Relaxed structures: Im-3m Nb(110) on Fddd TiSi2(010)

10 cells of Nb(110) on 4 of TiSi2(010), with [1-10] along [100]; the film is strained by +3.3% and +2.5% in the plane and −4.3% along its normal. The learned potential PET-MAD placed the film on the substrate, for up to three pairs of terminations. DFT then relaxed up to 6 Å on each side of the interface, with the rest of the substrate held and the rest of the film rigid, and the same atoms of each slab alone.

The interface (Nb50Si48Ti24), relaxed in r2SCAN+rVV10:
122
Lattice="4.7772 0 0 0 17.0163 0 0 0 35.84" pbc="T T F"
Si 3.573 2.115 6.95
Si 1.184 6.37 6.95
Si 3.573 10.623 6.95
Si 1.184 14.878 6.95
Ti 2.394 4.252 7.483
Ti 0.005 8.506 7.483
Ti 2.394 12.76 7.483
Ti 0.005 17.014 7.483
Si 1.194 2.13 8.225
Si 3.583 6.384 8.225
Si 1.194 10.638 8.225
Si 3.583 14.892 8.225
Si 2.391 0.001 8.629
Si 0.002 4.255 8.629
Si 2.391 8.509 8.629
Si 0.002 12.763 8.629
Ti 3.581 2.128 9.557
Ti 1.192 6.383 9.557
Ti 3.581 10.636 9.557
Ti 1.192 14.891 9.557
Si 4.777 0.001 10.24
Si 2.388 4.255 10.24
Si 4.777 8.509 10.24
Si 2.388 12.764 10.24
Si 1.191 2.126 10.797
Si 3.579 6.38 10.797
Si 1.191 10.634 10.797
Si 3.579 14.888 10.797
Ti 2.389 0.001 11.53
Ti 0 4.255 11.53
Ti 2.389 8.509 11.53
Ti 0 12.763 11.53
Si 3.583 2.127 12.255
Si 1.194 6.381 12.255
Si 3.583 10.635 12.255
Si 1.194 14.889 12.255
Si 0 0 12.876
Si 2.389 4.254 12.876
Si 0 8.508 12.876
Si 2.389 12.762 12.876
Ti 1.201 2.126 13.642
Ti 3.574 6.391 13.628
Ti 1.193 10.634 13.579
Ti 3.587 14.882 13.591
Si 0.001 4.261 14.338
Si 2.378 8.515 14.327
Si 0.005 12.76 14.29
Si 2.399 17.012 14.333
Si 3.595 2.12 14.944
Si 3.59 10.635 14.948
Si 1.183 14.868 14.909
Si 1.202 6.412 14.962
Ti 2.376 4.236 15.644
Ti 2.411 12.777 15.613
Ti 0.031 0.008 15.658
Ti 4.733 8.496 15.684
Si 1.249 10.597 16.108
Si 3.566 14.966 16.211
Si 3.569 6.306 16.295
Si 1.221 2.119 16.432
Si 0.028 4.249 17.061
Si 2.36 16.994 17.084
Ti 3.508 10.627 17.636
Ti 1.288 14.76 17.609
Ti 3.627 2.084 17.739
Ti 1.101 6.483 17.694
Si 1.129 12.224 17.8
Si 3.751 13.276 17.904
Si 3.409 7.964 18.007
Si 1.112 9.19 17.99
Si 2.463 4.365 18.265
Si 4.665 16.738 18.287
Nb 0.108 4.463 19.881
Nb 2.315 16.524 19.901
Nb 2.697 6.247 20.046
Nb 0.115 11.227 19.994
Nb 4.596 14.725 20.005
Nb 0.268 7.893 20.143
Nb 2.627 9.539 20.128
Nb 2.333 12.949 20.057
Nb 2.382 2.764 20.241
Nb 0.022 1.221 20.302
Nb 2.486 4.518 22.317
Nb 0.145 6.174 22.291
Nb 2.559 7.897 22.347
Nb 0.15 9.606 22.346
Nb 2.477 11.321 22.325
Nb 0.021 13.002 22.291
Nb 2.385 14.721 22.262
Nb 0.006 16.389 22.314
Nb 2.421 1.044 22.364
Nb 0.051 2.859 22.372
Nb 0.073 1.094 24.527
Nb 2.462 2.796 24.527
Nb 0.073 4.498 24.527
Nb 2.462 6.199 24.527
Nb 0.073 7.901 24.527
Nb 2.462 9.602 24.527
Nb 0.073 11.304 24.527
Nb 2.462 13.006 24.527
Nb 0.073 14.707 24.527
Nb 2.462 16.409 24.527
Nb 2.462 1.091 26.792
Nb 0.074 2.793 26.792
Nb 2.462 4.495 26.792
Nb 0.074 6.196 26.792
Nb 2.462 7.898 26.792
Nb 0.074 9.6 26.792
Nb 2.462 11.301 26.792
Nb 0.074 13.003 26.792
Nb 2.462 14.704 26.792
Nb 0.074 16.406 26.792
Nb 0.076 1.087 28.93
Nb 2.465 2.788 28.93
Nb 0.076 4.49 28.93
Nb 2.465 6.191 28.93
Nb 0.076 7.893 28.93
Nb 2.465 9.595 28.93
Nb 0.076 11.296 28.93
Nb 2.465 12.998 28.93
Nb 0.076 14.7 28.93
Nb 2.465 16.401 28.93

The strained slab of Im-3m Nb(110) alone (Nb50), relaxed in r2SCAN+rVV10:
50
Lattice="4.7772 0 0 0 17.0163 0 0 0 22.4" pbc="T T F"
Nb 0.075 1.088 6.836
Nb 2.463 2.791 6.836
Nb 0.075 4.492 6.836
Nb 2.465 6.193 6.836
Nb 0.074 7.895 6.836
Nb 2.465 9.597 6.836
Nb 0.073 11.298 6.836
Nb 2.465 13 6.836
Nb 0.076 14.702 6.836
Nb 2.465 16.403 6.836
Nb 2.464 1.093 8.97
Nb 0.075 2.794 8.97
Nb 2.464 4.496 8.97
Nb 0.075 6.198 8.97
Nb 2.464 7.899 8.97
Nb 0.075 9.601 8.97
Nb 2.464 11.302 8.97
Nb 0.075 13.004 8.97
Nb 2.465 14.706 8.97
Nb 0.076 16.407 8.97
Nb 0.075 1.096 11.202
Nb 2.464 2.798 11.202
Nb 0.075 4.5 11.202
Nb 2.464 6.201 11.202
Nb 0.075 7.903 11.202
Nb 2.464 9.604 11.202
Nb 0.075 11.306 11.202
Nb 2.464 13.008 11.202
Nb 0.075 14.709 11.202
Nb 2.464 16.411 11.202
Nb 2.464 1.093 13.467
Nb 0.075 2.795 13.467
Nb 2.464 4.497 13.467
Nb 0.075 6.198 13.467
Nb 2.464 7.9 13.467
Nb 0.075 9.602 13.467
Nb 2.464 11.303 13.467
Nb 0.075 13.005 13.467
Nb 2.464 14.707 13.467
Nb 0.075 16.408 13.467
Nb 0.078 1.089 15.605
Nb 2.466 2.79 15.605
Nb 0.078 4.492 15.605
Nb 2.466 6.193 15.605
Nb 0.078 7.895 15.605
Nb 2.466 9.597 15.605
Nb 0.078 11.298 15.605
Nb 2.466 13 15.605
Nb 0.078 14.701 15.605
Nb 2.466 16.403 15.605
